Relaxed structures: I4/mcm BaTe2(101) on I-42m Cu2HgGeS4(001)

3 cells of BaTe2(101) on 4 of Cu2HgGeS4(001), with [10-1] along [100]; the film is strained by +1.6% and −4.4% in the plane and +0.9% along its normal. The learned potential PET-MAD placed the film on the substrate, for up to three pairs of terminations. DFT then relaxed up to 6 Å on each side of the interface, with the rest of the substrate held and the rest of the film rigid, and the same atoms of each slab alone.

The interface (24 Ba, 40 Cu, 20 Ge, 20 Hg, 80 S and 48 Te atoms), relaxed in r2SCAN+rVV10:
232
Lattice="-10.9823 0 0 -5.4911 -10.9823 0 0 0 60.48" pbc="T T F"
Cu -10.981 -8.223 6.586
Cu -5.49 -8.223 6.586
Cu -10.981 -2.732 6.586
Cu -5.49 -2.732 6.586
S -12.635 -9.547 6.717
S -7.144 -9.547 6.717
S -9.316 -6.917 6.717
S -3.825 -6.917 6.717
S -12.635 -4.056 6.717
S -7.144 -4.056 6.717
S -9.316 -1.425 6.717
S -3.825 -1.425 6.717
Hg -10.984 -5.491 8.052
Hg -5.493 -5.491 8.052
Hg -5.493 0 8.052
Hg -0.002 0 8.052
Ge -13.727 -8.236 8.181
Ge -8.236 -8.236 8.181
Ge -8.236 -2.745 8.181
Ge -2.745 -2.745 8.181
S -14.979 -9.486 9.574
S -9.488 -9.486 9.574
S -12.47 -6.991 9.575
S -6.979 -6.991 9.575
S -9.488 -3.994 9.574
S -3.997 -3.994 9.574
S -6.979 -1.5 9.575
S -1.488 -1.5 9.575
Cu -13.725 -5.495 10.749
Cu -8.234 -5.495 10.749
Cu -8.234 -0.004 10.749
Cu -2.743 -0.004 10.749
Cu -10.981 -8.24 10.76
Cu -5.49 -8.24 10.76
Cu -10.981 -2.748 10.76
Cu -5.49 -2.748 10.76
S -12.218 -9.747 11.95
S -6.727 -9.747 11.95
S -9.747 -6.727 11.95
S -4.255 -6.727 11.95
S -12.218 -4.255 11.95
S -6.727 -4.255 11.95
S -9.747 -1.236 11.95
S -4.255 -1.236 11.95
Hg -13.728 -8.237 13.365
Hg -8.237 -8.237 13.365
Ge -10.982 -5.491 13.365
Ge -5.491 -5.491 13.365
Hg -8.237 -2.746 13.365
Hg -2.746 -2.746 13.365
Ge -5.491 0 13.365
Ge 0 0 13.365
S -15.238 -9.747 14.78
S -9.747 -9.747 14.78
S -12.218 -6.727 14.78
S -6.727 -6.727 14.78
S -9.747 -4.255 14.78
S -4.255 -4.255 14.78
S -6.727 -1.236 14.78
S -1.236 -1.236 14.78
Cu -10.982 -8.237 15.975
Cu -5.491 -8.237 15.975
Cu -8.237 -5.491 15.975
Cu -2.746 -5.491 15.975
Cu -10.982 -2.746 15.975
Cu -5.491 -2.746 15.975
Cu -8.237 0 15.975
Cu -2.746 0 15.975
S -12.492 -9.472 17.17
S -7.001 -9.472 17.17
S -9.472 -7.001 17.17
S -3.981 -7.001 17.17
S -12.492 -3.981 17.17
S -7.001 -3.981 17.17
S -9.472 -1.51 17.17
S -3.981 -1.51 17.17
Ge -13.728 -8.237 18.585
Ge -8.237 -8.237 18.585
Hg -10.982 -5.491 18.585
Hg -5.491 -5.491 18.585
Ge -8.237 -2.746 18.585
Ge -2.746 -2.746 18.585
Hg -5.491 0 18.585
Hg 0 0 18.585
S -14.964 -9.472 20
S -9.472 -9.472 20
S -12.492 -7.001 20
S -7.001 -7.001 20
S -9.472 -3.981 20
S -3.981 -3.981 20
S -7.001 -1.51 20
S -1.51 -1.51 20
Cu -10.982 -8.237 21.195
Cu -5.491 -8.237 21.195
Cu -8.237 -5.491 21.195
Cu -2.746 -5.491 21.195
Cu -10.982 -2.746 21.195
Cu -5.491 -2.746 21.195
Cu -8.237 0 21.195
Cu -2.746 0 21.195
S -12.218 -9.747 22.39
S -6.727 -9.747 22.39
S -9.747 -6.727 22.39
S -4.255 -6.727 22.39
S -12.218 -4.255 22.39
S -6.727 -4.255 22.39
S -9.747 -1.236 22.39
S -4.255 -1.236 22.39
Hg -13.728 -8.237 23.805
Hg -8.237 -8.237 23.805
Ge -10.982 -5.491 23.805
Ge -5.491 -5.491 23.805
Hg -8.237 -2.746 23.805
Hg -2.746 -2.746 23.805
Ge -5.491 0 23.805
Ge 0 0 23.805
S -15.238 -9.747 25.22
S -9.747 -9.747 25.22
S -12.218 -6.727 25.22
S -6.727 -6.727 25.22
S -9.747 -4.255 25.22
S -4.255 -4.255 25.22
S -6.727 -1.236 25.22
S -1.236 -1.236 25.22
Cu -11.076 -8.323 26.414
Cu -5.474 -8.22 26.414
Cu -13.691 -5.451 26.422
Cu -8.259 -5.514 26.388
Cu -10.906 -2.673 26.427
Cu -5.465 -2.724 26.421
Cu -8.249 -0.014 26.418
Cu -2.769 -0.029 26.426
S -9.544 -7.022 27.499
S -6.98 -4.027 27.537
S -6.952 -9.519 27.562
S -3.96 -6.975 27.579
S -12.477 -3.887 27.575
S -12.512 -9.546 27.697
S -9.457 -1.464 27.717
S -4.045 -1.454 27.67
Ge -8.243 -8.247 28.859
Hg -11.039 -5.503 28.909
Ge -13.755 -8.213 29.024
Ge -8.181 -2.828 28.988
Ge -2.779 -2.707 29.023
Hg -5.45 -5.447 29.067
Hg -5.454 -10.898 29.213
Hg -5.651 -0.074 29.292
S -9.454 -9.443 30.304
S -7.244 -6.871 30.268
S -12.472 -6.986 30.379
S -9.435 -4.059 30.366
S -3.771 -4.11 30.417
S -1.605 -1.415 30.5
S -15.025 -9.248 30.557
S -6.905 -1.86 30.553
Cu -11.261 -3.056 31.098
Cu -5.494 -7.723 31.349
Cu -10.921 -8.212 31.521
Cu -5.412 -3.261 31.718
Te -11.965 -10.124 32.926
Te -5.816 -5.681 32.914
Te -9.775 -6.384 32.984
Ba -8.493 -10.456 33.106
Te -11.737 -4.342 33.204
Ba -8.362 -2.895 33.247
Ba -13.679 -7.169 33.335
Te -5.364 -9.288 33.995
Te -5.091 -2.043 34.021
Te -9.598 -7.663 35.441
Te -9.729 -0.424 35.498
Te -4.003 -4.122 35.641
Ba -11.831 -10.491 36.248
Ba -6.28 -6.753 36.236
Ba -11.798 -3.067 36.395
Te -8.536 -4.133 36.782
Te -3.07 -0.447 36.784
Te -14.037 -7.808 36.872
Te -7.521 -9.409 38.42
Te -13.013 -5.748 38.42
Te -7.521 -2.087 38.42
Ba -15.242 -10.38 39.023
Ba -9.751 -6.72 39.023
Ba -4.26 -3.059 39.023
Te -11.989 -9.408 39.664
Te -6.498 -5.747 39.664
Te -11.989 -2.086 39.664
Te -5.331 -7.72 41.232
Te -10.822 -4.059 41.232
Te -5.331 -0.399 41.232
Ba -7.569 -10.408 41.875
Ba -13.06 -6.747 41.875
Ba -7.569 -3.087 41.875
Te -9.793 -7.714 42.479
Te -4.302 -4.053 42.479
Te -9.793 -0.393 42.479
Te -14.179 -9.409 44.081
Te -8.688 -5.748 44.081
Te -3.196 -2.087 44.081
Ba -10.917 -10.38 44.685
Ba -5.426 -6.72 44.685
Ba -10.917 -3.059 44.685
Te -7.664 -9.408 45.325
Te -13.155 -5.747 45.325
Te -7.664 -2.086 45.325
Te -11.989 -7.72 46.893
Te -6.498 -4.059 46.893
Te -1.006 -0.399 46.893
Ba -14.226 -10.408 47.536
Ba -8.735 -6.747 47.536
Ba -3.244 -3.087 47.536
Te -5.468 -7.714 48.14
Te -10.96 -4.053 48.14
Te -5.468 -0.393 48.14
Te -9.835 -9.415 49.769
Te -4.343 -5.754 49.769
Te -9.835 -2.093 49.769
Ba -6.543 -10.367 50.413
Ba -12.034 -6.706 50.413
Ba -6.543 -3.045 50.413
Te -14.207 -9.425 50.866
Te -8.715 -5.764 50.866
Te -3.224 -2.103 50.866
Te -7.891 -7.93 52.738
Te -2.4 -4.269 52.738
Te -7.891 -0.608 52.738
Ba -9.96 -10.893 53.167
Ba -4.468 -7.233 53.167
Ba -9.96 -3.572 53.167
Te -6.489 -10.262 53.903
Te -11.98 -6.601 53.903
Te -6.489 -2.941 53.903

The strained slab of I4/mcm BaTe2(101) alone (24 Ba and 48 Te atoms), relaxed in r2SCAN+rVV10:
72
Lattice="-10.9823 0 0 -5.4911 -10.9823 0 0 0 34.56" pbc="T T F"
Te -11.648 -9.607 6.695
Te -6.32 -6.799 6.768
Te -10.858 -1.96 7.13
Ba -8.24 -9.833 7.287
Ba -13.848 -6.665 7.495
Te -5.22 -1.234 7.468
Ba -7.665 -3.606 7.65
Te -10.549 -5.584 8.118
Te -5.055 -9.139 8.168
Te -4.366 -3.853 9.324
Te -9.591 -0.808 9.306
Te -9.658 -7.711 9.689
Ba -11.884 -10.413 10.143
Ba -12.015 -3.176 10.206
Ba -6.324 -6.693 10.3
Te -3.108 -0.364 10.737
Te -14.113 -7.735 10.804
Te -8.69 -4.11 10.95
Te -7.518 -9.405 12.438
Te -13.009 -5.745 12.438
Te -7.518 -2.084 12.438
Ba -15.238 -10.377 13.042
Ba -9.747 -6.716 13.042
Ba -4.256 -3.055 13.042
Te -11.985 -9.404 13.682
Te -6.494 -5.744 13.682
Te -11.985 -2.083 13.682
Te -5.328 -7.717 15.25
Te -10.819 -4.056 15.25
Te -5.328 -0.395 15.25
Ba -7.565 -10.405 15.894
Ba -13.056 -6.744 15.894
Ba -7.565 -3.083 15.894
Te -9.789 -7.71 16.498
Te -4.298 -4.05 16.498
Te -9.789 -0.389 16.498
Te -14.175 -9.405 18.099
Te -8.684 -5.745 18.099
Te -3.193 -2.084 18.099
Ba -10.913 -10.377 18.703
Ba -5.422 -6.716 18.703
Ba -10.913 -3.055 18.703
Te -7.66 -9.404 19.343
Te -13.151 -5.744 19.343
Te -7.66 -2.083 19.343
Te -11.985 -7.717 20.911
Te -6.494 -4.056 20.911
Te -1.003 -0.395 20.911
Ba -14.222 -10.405 21.555
Ba -8.731 -6.744 21.555
Ba -3.24 -3.083 21.555
Te -5.465 -7.71 22.159
Te -10.956 -4.05 22.159
Te -5.465 -0.389 22.159
Te -9.831 -9.411 23.788
Te -4.34 -5.75 23.788
Te -9.831 -2.09 23.788
Ba -6.539 -10.363 24.431
Ba -12.03 -6.702 24.431
Ba -6.539 -3.042 24.431
Te -14.203 -9.421 24.884
Te -8.712 -5.761 24.884
Te -3.22 -2.1 24.884
Te -7.887 -7.926 26.756
Te -2.396 -4.265 26.756
Te -7.887 -0.605 26.756
Ba -9.956 -10.89 27.186
Ba -4.465 -7.229 27.186
Ba -9.956 -3.568 27.186
Te -6.486 -10.258 27.921
Te -11.977 -6.598 27.921
Te -6.485 -2.937 27.921
